Relaxed surfaces of Ta19C20 (I4/m)

Miller indices refer to the conventional cell with roughly a = 9.9 Å, c = 8.9 Å. A slab's termination, or an adsorbate's site, needn't be the most stable one. Unless it was free, the lattice is the bulk crystal's, which may come from another functional.

A (120) slab with O added as an adsorbate (80 C, 1 O and 76 Ta atoms), relaxed in RPBE with the first 78 atoms held:
157
Lattice="8.9601 0 0 0 22.4455 0 0 0 21.7899" pbc="T T F"
C 4.48 11.221 6.098
C 2.232 0.012 6.224
C 6.728 0.012 6.224
C 0 2.265 6.202
C 4.48 2.25 6.216
C 2.231 4.499 6.183
C 6.729 4.499 6.183
C 0 6.742 6.209
C 4.48 6.744 6.221
C 0 11.205 6.217
C 4.48 15.704 6.245
C 4.48 20.19 6.172
Ta 0 4.506 6.312
C 2.242 8.976 6.265
C 6.718 8.976 6.265
C 2.239 13.456 6.275
C 6.721 13.456 6.275
C 0 15.611 6.323
C 2.302 17.947 6.297
C 6.658 17.947 6.297
C 0 20.285 6.291
Ta 0 0.032 6.429
Ta 2.238 2.256 6.4
Ta 6.722 2.256 6.4
Ta 4.48 4.492 6.428
Ta 2.241 6.74 6.414
Ta 6.719 6.74 6.414
Ta 0 8.993 6.444
Ta 4.48 9.011 6.446
Ta 2.3 11.219 6.448
Ta 6.66 11.219 6.448
Ta 0 13.412 6.447
Ta 4.48 13.459 6.444
Ta 2.197 15.721 6.435
Ta 6.763 15.721 6.435
Ta 4.48 17.946 6.393
Ta 2.194 20.172 6.4
Ta 6.766 20.172 6.4
Ta 4.48 22.428 6.385
C 0 4.502 8.382
C 0 0.019 8.489
C 2.234 2.24 8.467
C 6.726 2.24 8.467
C 4.48 4.472 8.483
C 2.24 6.737 8.471
C 6.72 6.737 8.471
C 0 8.956 8.498
C 4.48 8.961 8.497
C 2.276 11.22 8.497
C 6.685 11.22 8.497
C 0 13.452 8.506
C 4.48 13.499 8.495
C 2.239 15.707 8.492
C 6.721 15.707 8.492
Ta 2.158 17.974 8.545
C 4.48 17.977 8.496
Ta 6.802 17.974 8.545
Ta 0 20.117 8.535
C 2.235 20.205 8.483
Ta 4.48 20.179 8.465
C 6.725 20.205 8.483
C 4.48 22.433 8.467
Ta 4.48 2.238 8.579
Ta 0 2.309 8.619
Ta 2.205 4.477 8.592
Ta 6.755 4.477 8.592
Ta 0 6.696 8.616
Ta 4.48 6.689 8.602
Ta 2.277 9.03 8.593
Ta 6.683 9.03 8.593
Ta 0 11.192 8.628
Ta 2.28 13.404 8.598
Ta 6.68 13.404 8.598
Ta 0 15.801 8.562
Ta 4.48 15.788 8.59
C 0 17.957 8.551
Ta 2.246 22.438 8.581
Ta 6.714 22.438 8.581
Ta 2.197 2.309 10.693
Ta 6.763 2.309 10.693
Ta 4.48 4.518 10.663
Ta 2.198 6.685 10.702
Ta 6.762 6.685 10.702
Ta 0 9.016 10.689
Ta 4.48 9.016 10.674
Ta 2.268 11.232 10.697
Ta 6.692 11.232 10.697
Ta 4.48 13.417 10.665
Ta 0 13.535 10.725
Ta 2.16 15.721 10.728
Ta 6.8 15.721 10.728
Ta 2.328 20.185 10.748
C 4.48 20.196 10.743
Ta 6.633 20.185 10.748
Ta 0 22.384 10.694
Ta 4.48 22.36 10.737
C 2.238 0.008 10.8
C 6.722 0.008 10.8
C 0 2.218 10.802
C 4.48 2.261 10.791
C 2.207 4.494 10.796
C 6.753 4.494 10.796
C 0 6.748 10.801
C 4.48 6.755 10.797
C 2.238 8.975 10.824
C 6.722 8.975 10.824
C 0 11.248 10.811
C 2.247 13.47 10.829
C 6.713 13.47 10.829
C 0 15.712 10.831
C 4.48 15.684 10.799
Ta 0 17.91 10.845
C 2.246 17.953 10.809
Ta 4.48 18.032 10.757
C 6.714 17.953 10.809
C 0 20.176 10.8
C 4.48 11.217 10.911
Ta 0 2.255 12.849
Ta 4.48 2.298 12.848
Ta 2.182 4.494 12.845
Ta 6.778 4.494 12.845
Ta 4.48 6.722 12.85
Ta 0 6.702 12.853
Ta 2.242 8.974 12.879
Ta 6.718 8.974 12.879
Ta 0 11.223 12.865
Ta 2.243 13.459 12.896
Ta 6.717 13.459 12.896
Ta 4.48 15.676 12.853
Ta 2.286 17.989 12.899
Ta 6.674 17.989 12.899
Ta 0 20.216 12.891
Ta 2.279 22.437 12.858
Ta 6.681 22.437 12.858
C 0 0.006 13.046
C 4.48 0.097 12.964
C 2.242 2.258 13.018
C 6.718 2.258 13.018
C 2.239 6.735 13.023
C 6.721 6.735 13.023
Ta 4.48 11.212 12.979
C 4.48 17.87 12.985
C 2.179 20.212 12.987
C 6.781 20.212 12.987
C 4.48 4.507 13.068
C 0 8.973 13.069
C 4.48 8.973 13.082
C 2.25 11.218 13.097
C 6.711 11.218 13.097
C 4.48 13.449 13.084
C 0 13.453 13.066
C 2.265 15.702 13.065
C 6.696 15.702 13.065
C 0 17.997 13.101
C 0 4.494 13.195
Ta 0 15.726 13.534
O 0 15.717 15.283

A (120) slab with O added as an adsorbate (80 C, 1 O and 76 Ta atoms), relaxed in RPBE with the first 78 atoms held:
157
Lattice="8.9601 0 0 0 22.4455 0 0 0 21.7899" pbc="T T F"
C 4.48 11.221 6.098
C 2.232 0.012 6.224
C 6.728 0.012 6.224
C 0 2.265 6.202
C 4.48 2.25 6.216
C 2.231 4.499 6.183
C 6.729 4.499 6.183
C 0 6.742 6.209
C 4.48 6.744 6.221
C 0 11.205 6.217
C 4.48 15.704 6.245
C 4.48 20.19 6.172
Ta 0 4.506 6.312
C 2.242 8.976 6.265
C 6.718 8.976 6.265
C 2.239 13.456 6.275
C 6.721 13.456 6.275
C 0 15.611 6.323
C 2.302 17.947 6.297
C 6.658 17.947 6.297
C 0 20.285 6.291
Ta 0 0.032 6.429
Ta 2.238 2.256 6.4
Ta 6.722 2.256 6.4
Ta 4.48 4.492 6.428
Ta 2.241 6.74 6.414
Ta 6.719 6.74 6.414
Ta 0 8.993 6.444
Ta 4.48 9.011 6.446
Ta 2.3 11.219 6.448
Ta 6.66 11.219 6.448
Ta 0 13.412 6.447
Ta 4.48 13.459 6.444
Ta 2.197 15.721 6.435
Ta 6.763 15.721 6.435
Ta 4.48 17.946 6.393
Ta 2.194 20.172 6.4
Ta 6.766 20.172 6.4
Ta 4.48 22.428 6.385
C 0 4.502 8.382
C 0 0.019 8.489
C 2.234 2.24 8.467
C 6.726 2.24 8.467
C 4.48 4.472 8.483
C 2.24 6.737 8.471
C 6.72 6.737 8.471
C 0 8.956 8.498
C 4.48 8.961 8.497
C 2.276 11.22 8.497
C 6.685 11.22 8.497
C 0 13.452 8.506
C 4.48 13.499 8.495
C 2.239 15.707 8.492
C 6.721 15.707 8.492
Ta 2.158 17.974 8.545
C 4.48 17.977 8.496
Ta 6.802 17.974 8.545
Ta 0 20.117 8.535
C 2.235 20.205 8.483
Ta 4.48 20.179 8.465
C 6.725 20.205 8.483
C 4.48 22.433 8.467
Ta 4.48 2.238 8.579
Ta 0 2.309 8.619
Ta 2.205 4.477 8.592
Ta 6.755 4.477 8.592
Ta 0 6.696 8.616
Ta 4.48 6.689 8.602
Ta 2.277 9.03 8.593
Ta 6.683 9.03 8.593
Ta 0 11.192 8.628
Ta 2.28 13.404 8.598
Ta 6.68 13.404 8.598
Ta 0 15.801 8.562
Ta 4.48 15.788 8.59
C 0 17.957 8.551
Ta 2.246 22.438 8.581
Ta 6.714 22.438 8.581
Ta 2.197 2.325 10.689
Ta 6.766 2.312 10.689
Ta 4.481 4.527 10.661
Ta 2.201 6.689 10.697
Ta 6.762 6.688 10.698
Ta 0.002 9.018 10.69
Ta 4.479 9.013 10.674
Ta 2.271 11.232 10.698
Ta 6.687 11.232 10.696
Ta 4.479 13.405 10.663
Ta 0.001 13.47 10.707
Ta 2.224 15.705 10.696
Ta 6.726 15.709 10.702
Ta 4.458 18.039 10.735
C 4.474 20.2 10.738
Ta 6.64 20.183 10.749
Ta 0.002 22.363 10.7
Ta 4.482 22.357 10.728
C 2.241 0.019 10.786
C 6.721 0.007 10.801
C 0 2.215 10.794
C 4.484 2.268 10.785
C 2.205 4.499 10.795
C 6.756 4.497 10.792
C 0.001 6.754 10.798
C 4.482 6.761 10.795
C 2.24 8.978 10.823
C 6.721 8.977 10.823
C 0.001 11.236 10.811
C 2.245 13.461 10.829
C 6.713 13.464 10.828
C 4.481 15.684 10.798
C 8.955 15.716 10.823
C 2.25 17.932 10.823
C 6.712 17.948 10.805
Ta 0.023 17.979 10.84
Ta 2.301 20.166 10.802
C 8.947 20.177 10.804
C 4.48 11.21 10.916
Ta 2.288 0.114 12.83
Ta 4.502 2.32 12.841
Ta 8.951 2.269 12.844
Ta 2.186 4.505 12.846
Ta 6.783 4.506 12.842
Ta 0.003 6.707 12.85
Ta 4.48 6.728 12.849
Ta 6.687 -0.001 12.858
Ta 2.242 8.98 12.88
Ta 6.718 8.976 12.88
Ta 8.959 11.223 12.866
Ta 6.72 13.442 12.89
Ta 2.24 13.451 12.89
Ta 4.497 15.648 12.853
Ta 8.931 15.711 12.902
Ta 2.326 17.867 12.942
Ta 6.651 17.956 12.88
Ta 8.913 20.196 12.925
C 4.483 0.128 12.957
C 2.242 2.295 13.025
C 6.721 2.266 13.016
C 2.24 6.743 13.026
C 6.723 6.74 13.025
Ta 4.479 11.212 12.983
C 4.47 17.86 13.033
C 6.8 20.226 12.987
C 0.006 0.02 13.07
C 4.485 4.52 13.071
C 0 8.968 13.069
C 4.48 8.973 13.084
C 2.248 11.21 13.108
C 6.711 11.211 13.108
C 4.477 13.442 13.101
C 0 13.455 13.079
C 2.246 15.707 13.061
C 6.706 15.697 13.063
C 8.912 17.932 13.084
C 2.274 20.328 13.072
C 8.959 4.504 13.194
O 1.873 19.631 14.18

A (120) slab (80 C and 76 Ta atoms), relaxed in RPBE with the first 78 atoms held:
156
Lattice="8.9601 0 0 0 22.4455 0 0 0 21.7899" pbc="T T F"
C 4.48 11.221 6.098
C 2.232 0.012 6.224
C 6.728 0.012 6.224
C 0 2.265 6.202
C 4.48 2.25 6.216
C 2.231 4.499 6.183
C 6.729 4.499 6.183
C 0 6.742 6.209
C 4.48 6.744 6.221
C 0 11.205 6.217
C 4.48 15.704 6.245
C 4.48 20.19 6.172
Ta 0 4.506 6.312
C 2.242 8.976 6.265
C 6.718 8.976 6.265
C 2.239 13.456 6.275
C 6.721 13.456 6.275
C 0 15.611 6.323
C 2.302 17.947 6.297
C 6.658 17.947 6.297
C 0 20.285 6.291
Ta 0 0.032 6.429
Ta 2.238 2.256 6.4
Ta 6.722 2.256 6.4
Ta 4.48 4.492 6.428
Ta 2.241 6.74 6.414
Ta 6.719 6.74 6.414
Ta 0 8.993 6.444
Ta 4.48 9.011 6.446
Ta 2.3 11.219 6.448
Ta 6.66 11.219 6.448
Ta 0 13.412 6.447
Ta 4.48 13.459 6.444
Ta 2.197 15.721 6.435
Ta 6.763 15.721 6.435
Ta 4.48 17.946 6.393
Ta 2.194 20.172 6.4
Ta 6.766 20.172 6.4
Ta 4.48 22.428 6.385
C 0 4.502 8.382
C 0 0.019 8.489
C 2.234 2.24 8.467
C 6.726 2.24 8.467
C 4.48 4.472 8.483
C 2.24 6.737 8.471
C 6.72 6.737 8.471
C 0 8.956 8.498
C 4.48 8.961 8.497
C 2.276 11.22 8.497
C 6.685 11.22 8.497
C 0 13.452 8.506
C 4.48 13.499 8.495
C 2.239 15.707 8.492
C 6.721 15.707 8.492
Ta 2.158 17.974 8.545
C 4.48 17.977 8.496
Ta 6.802 17.974 8.545
Ta 0 20.117 8.535
C 2.235 20.205 8.483
Ta 4.48 20.179 8.465
C 6.725 20.205 8.483
C 4.48 22.433 8.467
Ta 4.48 2.238 8.579
Ta 0 2.309 8.619
Ta 2.205 4.477 8.592
Ta 6.755 4.477 8.592
Ta 0 6.696 8.616
Ta 4.48 6.689 8.602
Ta 2.277 9.03 8.593
Ta 6.683 9.03 8.593
Ta 0 11.192 8.628
Ta 2.28 13.404 8.598
Ta 6.68 13.404 8.598
Ta 0 15.801 8.562
Ta 4.48 15.788 8.59
C 0 17.957 8.551
Ta 2.246 22.438 8.581
Ta 6.714 22.438 8.581
Ta 2.196 2.31 10.693
Ta 6.764 2.31 10.693
Ta 4.48 4.52 10.664
Ta 2.201 6.683 10.699
Ta 6.759 6.683 10.699
Ta 0 9.016 10.689
Ta 4.48 9.01 10.675
Ta 2.272 11.235 10.697
Ta 6.689 11.235 10.697
Ta 4.48 13.408 10.666
Ta 0 13.485 10.712
Ta 2.232 15.715 10.711
Ta 6.728 15.715 10.711
Ta 2.328 20.187 10.743
C 4.48 20.202 10.742
Ta 6.632 20.187 10.743
Ta 0 22.374 10.7
Ta 4.48 22.363 10.732
C 2.24 0.009 10.801
C 6.72 0.009 10.801
C 0 2.212 10.799
C 4.48 2.26 10.79
C 2.205 4.493 10.795
C 6.755 4.493 10.795
C 0 6.75 10.798
C 4.48 6.756 10.795
C 2.239 8.976 10.823
C 6.721 8.976 10.823
C 0 11.24 10.811
C 2.247 13.469 10.829
C 6.713 13.469 10.829
C 0 15.725 10.828
C 4.48 15.691 10.803
Ta 0 17.973 10.826
C 2.246 17.954 10.807
Ta 4.48 18.044 10.755
C 6.715 17.954 10.807
C 0 20.181 10.793
C 4.48 11.21 10.915
Ta 0 2.253 12.848
Ta 4.48 2.299 12.847
Ta 2.181 4.494 12.845
Ta 6.779 4.494 12.845
Ta 0 6.701 12.85
Ta 4.48 6.72 12.849
Ta 2.239 8.971 12.879
Ta 6.721 8.971 12.879
Ta 0 11.221 12.865
Ta 2.243 13.455 12.893
Ta 6.717 13.455 12.893
Ta 0 15.73 12.911
Ta 4.48 15.682 12.862
Ta 2.283 17.991 12.89
Ta 6.677 17.991 12.89
Ta 0 20.213 12.895
Ta 2.281 22.437 12.857
Ta 6.679 22.437 12.857
C 0 0.007 13.046
C 4.48 0.098 12.968
C 2.242 2.257 13.018
C 6.718 2.257 13.018
C 2.239 6.735 13.026
C 6.721 6.735 13.026
Ta 4.48 11.205 12.981
C 4.48 17.873 12.998
C 2.179 20.209 12.994
C 6.781 20.209 12.994
C 4.48 4.507 13.071
C 0 8.969 13.071
C 4.48 8.972 13.084
C 2.25 11.214 13.106
C 6.71 11.214 13.106
C 4.48 13.447 13.095
C 0 13.461 13.075
C 2.248 15.702 13.063
C 6.712 15.702 13.063
C 0 17.97 13.122
C 0 4.492 13.195
